Relaxed structures: Sb3Au on amorphous HfO2

The learned potential PET-MAD made the oxide and the electrode by melting and quenching. DFT then relaxed the atoms toward forces of 0.1 eV/Å.

A periodic stack of oxide and electrode (Au12Hf42O84Sb35), relaxed in r2SCAN:
173
Lattice="10.5 0 0 0 10.5 0 0 0 27.6133" pbc="T T T"
O 9.668 0.134 0.112
O 6.844 0.747 0.071
O 6.138 4.835 0.128
O 4.011 3.461 0.219
Hf 2.921 1.7 0.27
O 1.486 5.809 0.268
O 8.242 3.371 0.72
Hf 6.268 2.755 0.759
Hf 5.394 10.172 0.926
Hf 5.667 6.796 0.99
O 1.395 8.323 0.993
O 4.178 8.502 0.976
O 9.722 5.386 1.195
O 3.796 6.057 1.223
O 6.842 8.697 1.165
O 9.445 8.159 1.337
O 2.131 0.333 1.568
Hf 10.348 3.487 1.626
O 4.692 1.52 1.651
Hf 0.127 9.901 1.733
O 1.96 2.909 1.783
O 7.37 6.09 1.936
Hf 0.469 6.759 2.057
Hf 3.489 4.33 2.221
O 10.335 1.519 2.349
O 5.502 4.023 2.321
O 7.043 2.088 2.714
Hf 7.918 8.027 2.843
O 8.74 10.018 2.808
O 5.441 10.06 2.95
O 0.924 4.849 3.049
O 5.446 7.454 3.165
Hf 3.829 8.673 3.159
O 2.227 7.335 3.289
Hf 1.94 1.362 3.396
Hf 7.171 4.419 3.436
O 9.075 3.522 3.566
Hf 8.718 1.283 3.738
O 9.605 7.119 3.668
O 0.896 9.962 3.726
Hf 5.332 1.499 3.804
O 3.528 2.714 3.799
O 3.691 5.224 3.968
O 3.443 0.105 4.189
O 7.28 6.031 4.582
O 0.789 2.207 4.77
O 5.967 3.55 4.796
O 7.524 8.539 4.761
O 6.977 0.85 4.919
Hf 0.365 4.107 4.877
Hf 2.633 6.553 5.174
O 3.834 8.261 5.204
O 9.391 0.398 5.446
Hf 4.143 3.866 5.574
Hf 5.852 7.289 5.586
O 0.883 7.454 5.697
Hf 0.478 9.46 5.655
O 2.076 4.622 5.819
Hf 8.938 6.851 5.751
O 4.438 1.716 5.927
O 9.607 5.028 6.027
O 4.491 5.903 6.169
Hf 7.684 9.93 6.197
Hf 3.916 10.333 6.228
O 5.701 9.349 6.487
O 9.338 8.711 6.621
O 2.004 10.108 6.693
O 7.267 7.037 6.909
Sb 7.695 3.027 8.032
Sb 4.99 3.831 8.667
Sb 8.447 0.387 9.011
Sb 9.879 6.557 9.039
Sb 4.293 1.081 9.277
Sb 2.333 6.93 9.302
Sb 1.401 0.633 9.636
Sb 6.263 9.146 9.881
Au 9.148 4.055 9.967
Au 2.96 4.587 10.587
Au 5.369 5.748 10.808
Au 2.252 9.002 11.041
Sb 8.673 8.07 11.228
Au 0.868 2.702 11.307
Sb 8.636 1.749 11.526
Sb 0.542 5.386 11.524
Au 5.604 0.746 11.621
Sb 7.741 5.465 12.035
Sb 4.056 7.584 12.376
Sb 4.515 3.167 12.54
Sb 1.568 0.494 12.78
Au 9.663 9.88 13.059
Sb 6.822 9.781 13.542
Au 2.053 3.389 14.031
Sb 2.269 6.084 14.105
Au 3.697 1.151 14.354
Sb 5.554 5.064 14.75
Au 7.991 6.206 14.742
Sb 10.326 7.631 14.748
Sb 8.37 1.53 14.806
Sb 4.51 9.243 15.23
Sb 5.721 2.343 15.739
Sb 0.178 3.99 16.164
Au 3.772 6.559 16.32
Sb 1.548 0.211 16.949
Sb 8.968 10.293 17.023
Sb 1.126 6.746 17.297
Sb 7.794 6.789 17.493
Sb 2.026 2.889 18.099
Sb 5.131 9.646 18.136
Sb 5.724 3.114 18.463
Sb 8.486 4.116 18.469
Sb 5.128 6.76 18.574
Au 10.119 1.892 18.87
Sb 9.779 8.043 19.246
Sb 7.511 0.867 19.31
Sb 2.395 9.61 19.45
O 10.009 6.59 20.726
O 2.504 0.728 20.8
O 6.535 4.639 20.797
O 7.268 7.765 21.218
Hf 7.947 5.96 21.299
Hf 1.015 2.093 21.418
O 5.202 9.949 21.546
O 1.505 3.986 21.621
O 9.777 1.815 22.115
O 4.284 2.735 22.175
Hf 3.937 0.681 22.338
Hf 0.714 5.819 22.281
Hf 5.855 3.984 22.5
O 9.332 5.165 22.64
Hf 6.664 9.041 22.596
O 8.659 9.83 22.706
O 2.746 5.994 22.761
O 6.963 5.634 23.114
O 2.732 9.541 23.143
O 2.042 1.847 23.225
O 7.35 2.964 23.26
O 0.689 7.588 23.393
Hf 8.478 1.219 23.508
Hf 2.754 3.836 23.499
O 6.528 0.443 23.614
O 5.051 7.915 23.767
Hf 2.956 7.646 23.943
O 0.905 4.641 24.054
O 4.633 4.551 24.076
O 7.827 7.944 24.104
Hf 9.738 8.777 24.142
Hf 8.475 4.46 24.301
O 4.168 0.872 24.421
O 0.199 0.1 24.577
O 9.325 2.667 24.842
Hf 2.35 0.109 24.883
Hf 6.353 7.137 25.178
O 8.272 0.399 25.515
O 6.96 5.111 25.507
O 2.256 6.438 25.543
Hf 5.926 0.665 25.58
O 2.778 3.698 25.588
O 2.688 8.841 25.726
O 9.526 5.24 25.922
O 9.604 8.421 26.039
Hf 4.817 4.382 26.129
Hf 1.066 4.83 26.094
O 6.274 9.187 26.111
Hf 10.092 1.379 26.208
O 5.922 2.654 26.187
O 1.616 1.138 26.454
O 4.74 6.594 26.477
O 4.231 0.456 26.952
O 7.404 7.136 27.021
Hf 8.18 9.215 27.13
O 0.27 3.142 27.254
Hf 2.742 7.363 27.359
Hf 8.171 5.312 27.502

A periodic stack of oxide and electrode (Au12Hf42O84Sb35), relaxed in r2SCAN:
173
Lattice="10.5 0 0 0 10.5 0 0 0 27.8496" pbc="T T T"
O 5.58 3.696 0.036
Hf 1.312 0.589 0.334
O 0.794 9.143 0.389
Hf 4.934 5.715 0.541
O 3.186 7.519 0.542
O 9.505 0.626 0.585
Hf 8.062 3.817 0.749
O 7.509 9.211 0.704
O 7.112 5.551 0.849
O 9.419 7.408 0.77
O 5.535 1.153 1.241
Hf 4.005 2.811 1.153
Hf 1.185 7.379 1.321
O 2.079 3.434 1.709
O 9.929 3.525 1.75
O 5.525 7.35 1.67
Hf 7.574 7.403 1.716
O 2.75 10.26 1.722
Hf 4.343 9.044 1.857
O 4.465 4.659 2.149
O 7.574 2.579 2.236
O 0.871 1.084 2.299
Hf 9.387 1.461 2.508
O 0.792 5.915 2.683
O 0.361 8.47 3.005
O 4.321 2.34 3.146
O 7.927 0.277 3.164
Hf 6.18 1.397 3.205
O 2.964 8.152 3.192
Hf 0.91 3.928 3.435
O 8.016 5.813 3.532
O 7.479 8.277 3.453
O 5.142 9.99 3.46
Hf 1.555 10.054 3.476
O 9.643 2.682 4.142
Hf 4.492 4.178 4.143
O 2.654 4.929 4.33
Hf 10.317 6.925 4.342
O 10.21 0.17 4.405
O 6.421 3.239 4.534
O 5.106 6.074 4.61
Hf 3.119 6.962 4.787
O 1.522 2.52 4.856
Hf 8.34 4.198 4.873
O 10.251 4.964 4.877
Hf 8.158 9.695 4.91
O 2.865 0.103 4.95
Hf 6.945 6.917 5.013
O 6.519 0.744 5.235
O 8.95 7.879 5.413
O 1.323 7.305 5.45
Hf 4.816 9.844 5.537
O 6.536 8.751 5.825
Hf 10.069 1.579 5.929
O 4.303 3.187 5.963
O 3.954 8.175 6.043
Hf 2.732 1.744 6.209
O 7.558 5.455 6.154
O 8.257 2.683 6.357
Hf 6.115 2.332 6.453
O 8.947 0.007 6.643
O 4.596 0.865 6.89
O 1.093 1.072 7.073
Sb 1.357 3.815 8.239
Sb 9.613 9.517 8.446
Sb 5.878 4.664 8.655
Sb 3.135 5.956 9.009
Sb 7.02 8.605 9.265
Sb 8.757 1.513 9.668
Au 0.329 5.853 9.677
Au 6.208 0.622 9.941
Sb 8.207 5.413 10.178
Sb 3.633 10.264 10.329
Sb 1.907 2.205 10.527
Sb 4.977 3.011 10.773
Au 3.056 7.83 11.205
Sb 0.272 7.94 11.337
Au 7.769 7.744 11.675
Sb 3.302 5.21 11.92
Au 10.131 1.396 11.985
Au 0.865 4.123 12.26
Au 6.634 1.922 12.64
Sb 8.609 3.859 12.555
Sb 8.176 10.251 12.886
Sb 4.194 0.189 13.126
Au 0.066 6.428 13.564
Sb 1.315 0.515 13.885
Sb 7.065 7.385 14.357
Sb 4.025 7.957 14.419
Au 4.329 5.193 14.517
Sb 4.023 2.572 14.83
Sb 7.167 4.532 15.066
Sb 0.616 8.495 15.208
Au 8.524 9.381 15.55
Sb 0.081 4.832 15.765
Sb 6.549 1.456 15.861
Au 1.708 2.071 16.028
Au 5.788 8.937 16.393
Sb 9.689 1.486 16.747
Sb 2.883 5.665 16.783
Sb 3.165 8.64 17.195
Sb 5.945 5.166 17.688
Sb 10.025 9.301 17.978
Sb 2.218 2.978 18.546
Sb 6.577 2.499 18.64
Sb 10.185 5.487 18.653
Sb 7.155 9.222 18.651
Sb 4.156 0.997 19.158
Sb 9.742 2.627 19.34
Sb 7.575 6.483 19.529
O 1.548 0.008 21.023
O 3.935 4.968 21.017
O 1.587 6.955 21.067
O 4.298 1.368 21.221
Hf 2.075 5.037 21.34
O 9.435 8.455 21.558
Hf 1.016 8.716 21.772
O 1.635 2.994 21.943
O 5.022 7.596 22.005
O 8.046 1.19 22.101
Hf 5.46 5.628 22.089
O 6.453 3.666 22.201
Hf 2.522 1.161 22.271
Hf 6.142 1.599 22.512
O 9.825 4.644 22.59
Hf 8.497 9.813 22.748
O 6.337 10.02 22.683
O 7.342 5.905 23.019
Hf 9.332 6.718 22.956
O 2.545 9.388 23.115
Hf 4.652 9.106 23.164
O 2.187 5.077 23.362
O 0.544 7.588 23.483
O 10.347 10.062 23.506
O 4.265 0.831 23.635
Hf 8.009 3.971 23.611
Hf 0.802 3.561 23.825
O 4.822 5.705 23.948
O 8.023 8.136 23.853
O 1.829 1.771 24.202
O 6.888 2.272 24.288
O 9.529 2.78 24.58
O 9.236 5.757 24.732
Hf 6.657 6.794 24.928
O 5.25 8.42 24.908
Hf 1.04 9.06 24.886
O 4.121 3.327 25.286
O 6.985 4.685 25.288
Hf 3.207 5.313 25.258
O 2.482 7.245 25.427
Hf 3.399 1.365 25.484
O 1.436 4.258 25.637
O 2.774 9.894 25.891
Hf 5.993 3.073 25.952
O 10.235 8.051 26.018
O 0.216 0.046 26.214
O 5.329 1.11 26.165
O 8.111 10.447 26.231
Hf 9.388 1.633 26.252
O 4.925 6.396 26.427
Hf 3.854 8.229 26.508
Hf 9.467 6.262 26.633
O 7.687 7.227 26.556
O 7.626 2.29 27.204
O 9.414 4.321 27.191
O 0.507 2.278 27.256
O 2.995 1.702 27.538
O 3.199 4.695 27.531
Hf 9.32 9.24 27.453
Hf 6.499 0.225 27.551
O 0.809 6.072 27.687
Hf 1.181 4.099 27.79
O 4.963 9.41 27.75

A periodic stack of oxide and electrode (Au12Hf42O84Sb35), relaxed in r2SCAN:
173
Lattice="10.5 0 0 0 10.5 0 0 0 27.5744" pbc="T T T"
Hf 8.589 3.95 -0.003
Hf 5.798 0.866 0.086
Hf 3.369 8.341 0.083
Hf 8.444 8.745 0.266
O 2.133 10.053 0.472
O 9.964 7.448 0.63
Hf 5.798 5.97 0.66
O 4.658 9.808 0.91
O 2.322 2.143 0.956
O 2.116 4.75 0.975
O 7.279 10.416 1.203
O 1.916 7.304 1.282
O 6.98 7.669 1.261
O 10.046 4.436 1.393
O 10.369 1.536 1.48
O 7.332 4.773 1.468
O 4.406 7.335 1.637
O 4.915 1.809 1.701
O 9.499 9.473 1.975
Hf 3.152 0.433 2.136
O 4.741 4.907 2.129
Hf 1.086 3.221 2.24
Hf 3.038 6.003 2.545
Hf 6.001 8.954 2.545
Hf 8.755 0.779 2.584
O 7.681 2.526 2.64
Hf 0.29 8.018 2.567
Hf 5.821 3.316 2.791
O 1.73 9.555 2.923
Hf 8.61 4.817 3.311
O 9.098 6.752 3.38
O 1.171 6.357 3.524
O 4.429 9.956 3.476
O 2.225 1.496 3.631
O 2.382 4.126 3.568
O 10.082 3.217 3.66
O 7.354 10.094 3.684
O 6.662 4.876 4.026
O 5.862 7.851 4.182
O 3.602 6.579 4.396
O 9.574 0.721 4.49
O 4.984 2.712 4.469
O 10.469 8.659 4.553
Hf 1.209 10.259 4.761
Hf 2.75 2.741 5.34
O 9.1 4.912 5.286
Hf 1.872 5.675 5.321
Hf 4.637 9.052 5.342
Hf 5.28 5.666 5.438
Hf 9.444 7.08 5.442
Hf 9.905 2.742 5.57
Hf 7.893 10.341 5.572
O 2.735 9.463 5.677
O 1.042 1.507 5.887
O 1.081 3.917 5.945
O 3.558 4.655 5.944
O 5.909 0.003 5.968
O 7.934 1.933 6.072
O 8.312 8.524 6.207
Hf 5.82 2.363 6.327
O 0.633 6.754 6.369
O 6.046 4.28 6.647
O 5.083 7.345 6.639
O 3.91 1.936 6.679
Sb 5.188 8.208 8.54
Sb 8.486 5.952 8.559
Au 10.087 1.138 8.838
Sb 7.665 10.279 8.991
Sb 0.729 9.249 9.087
Sb 2.157 1.967 9.265
Sb 2.671 5.023 9.275
Sb 5.838 2.414 9.462
Sb 8.6 3.237 9.451
Au 0.294 6.378 9.698
Au 2.876 7.647 9.7
Sb 6.52 6.585 10.516
Au 8.912 8.37 10.521
Sb 3.304 10.21 10.632
Au 4.678 4.519 10.969
Au 6.15 0.425 11.283
Au 1.967 3.465 11.534
Au 1.824 6.244 11.992
Sb 9.779 3.059 12.117
Sb 8.803 0.171 12.428
Sb 9.954 7.445 12.868
Sb 8.142 5.216 13.078
Sb 1.754 10.335 13.08
Sb 5.369 3.295 13.389
Sb 5.719 7.698 13.943
Sb 6.252 0.5 13.99
Sb 2.623 2.46 13.992
Sb 2.212 5.718 14.548
Sb 3.09 8.521 14.871
Sb 9.462 9.482 15.193
Sb 5.107 5.234 15.507
Sb 8.285 5.078 15.912
Au 7.035 8.78 16.056
Sb 9.01 2.258 16.188
Au 1.493 2.344 16.353
Au 0.415 5.474 16.447
Sb 2.863 8.809 17.771
Au 4.483 3.67 17.929
Sb 5.654 7.699 18.106
Sb 6.817 2.181 18.224
Sb 10.342 8.762 18.231
Sb 3.154 1.173 18.291
Sb 1.912 4.611 18.587
Sb 7.461 9.724 18.625
Sb 0.242 2.09 18.721
Sb 9.704 5.982 18.882
Sb 6.675 5.074 19.141
O 0.219 6.569 20.927
O 2.903 8.507 20.977
Hf 0.923 8.479 21.18
O 4.65 0.191 21.32
O 2.927 2.888 21.261
O 0.956 0.102 21.527
O 9.35 2.385 21.55
O 6.2 7.754 21.613
Hf 2.779 1.022 21.725
O 9.483 9.003 21.725
O 7.658 0.205 21.838
O 6.507 2.999 21.872
O 8.367 5.255 22.015
Hf 6.283 5.787 22.242
Hf 4.469 8.764 22.168
Hf 9.623 0.596 22.332
O 4.429 5.267 22.281
Hf 6.005 1.188 22.501
Hf 8.223 3.371 22.834
Hf 10.346 5.97 22.766
Hf 7.83 8.729 22.846
Hf 3.22 3.864 22.951
O 1.144 7.659 23.106
O 4.215 1.83 23.348
O 1.362 4.646 23.304
O 2.997 10.028 23.304
O 5.935 9.711 23.523
O 1.79 2.043 23.571
O 9.151 7.229 23.768
O 4.063 7.785 23.918
O 9.544 1.907 24
O 6.715 4.68 24.049
O 6.66 7.178 23.96
O 8.698 10.065 24.095
O 9.456 4.539 24.193
O 6.927 2.054 24.317
Hf 2.243 8.472 24.591
Hf 0.531 3.229 24.737
Hf 3.091 0.893 24.91
O 3.851 3.879 24.946
Hf 8.073 6.084 25.091
Hf 5.706 8.503 25.3
O 1.403 10.178 25.391
Hf 8.338 0.993 25.512
Hf 5.782 3.534 25.552
O 3.868 9.498 25.841
O 1.798 2.049 26.066
O 1.408 4.536 26.136
O 7.652 7.761 26.197
O 6.659 10.226 26.153
O 4.464 1.791 26.318
O 1.945 7.367 26.294
O 9.708 2.509 26.431
O 7.026 4.953 26.525
O 9.472 5.489 26.591
O 4.937 7.257 26.74
O 9.444 10.328 26.855
O 7.12 2.358 26.981
Hf 2.979 3.53 27.02
O 4.785 4.355 27.245
Hf 0.721 0.75 27.284
Hf 0.786 6.042 27.441
